Relaxed structures: P63/mmc NbSe2(0001) on Fd-3m Si(111)

9 cells of NbSe2(0001) on 7 of Si(111), with [1-210] along [2-31]; the film is strained by −2.3% and −2.3% in the plane and +1.5% along its normal. The learned potential PET-MAD placed the film on the substrate, for up to three pairs of terminations. DFT then relaxed up to 6 Å on each side of the interface, with the rest of the substrate held and the rest of the film rigid, and the same atoms of each slab alone.

The strained slab of P63/mmc NbSe2(0001) alone (18 Nb and 36 Se atoms), relaxed in r2SCAN+rVV10:
54
Lattice="-1.9202 9.9774 0 -7.6806 -6.6516 0 0 0 23.04" pbc="T T F"
Se -7.054 -3.337 6.667
Se -4.494 -1.12 6.667
Se -7.694 -0.012 6.667
Se -1.934 1.097 6.667
Se -5.134 2.206 6.667
Se -8.334 3.314 6.667
Se -2.574 4.423 6.667
Se -5.774 5.532 6.667
Se -3.214 7.749 6.667
Nb -7.692 -5.186 8.368
Nb -5.132 -2.969 8.368
Nb -8.332 -1.86 8.368
Nb -2.572 -0.751 8.368
Nb -5.772 0.357 8.368
Nb -8.972 1.466 8.368
Nb -3.212 2.574 8.368
Nb -6.412 3.683 8.368
Nb -3.852 5.9 8.368
Se -7.053 -3.336 10.045
Se -4.492 -1.119 10.045
Se -7.693 -0.01 10.045
Se -1.932 1.099 10.045
Se -5.133 2.207 10.045
Se -8.333 3.316 10.045
Se -2.572 4.424 10.045
Se -5.773 5.533 10.045
Se -3.212 7.75 10.045
Se -5.781 -4.811 12.996
Se -3.221 -2.594 12.996
Se -6.421 -1.485 12.996
Se -0.661 -0.377 12.996
Se -3.861 0.732 12.996
Se -7.061 1.84 12.996
Se -1.301 2.949 12.996
Se -4.501 4.058 12.996
Se -1.941 6.275 12.996
Nb -7.699 -5.182 14.674
Nb -5.139 -2.964 14.674
Nb -8.339 -1.856 14.674
Nb -2.579 -0.747 14.674
Nb -5.779 0.361 14.674
Nb -8.979 1.47 14.674
Nb -3.219 2.579 14.674
Nb -6.419 3.687 14.674
Nb -3.859 5.904 14.674
Se -5.781 -4.813 16.373
Se -3.22 -2.596 16.373
Se -6.421 -1.487 16.373
Se -0.66 -0.379 16.373
Se -3.86 0.73 16.373
Se -7.061 1.838 16.373
Se -1.3 2.947 16.373
Se -4.5 4.056 16.373
Se -1.94 6.273 16.373
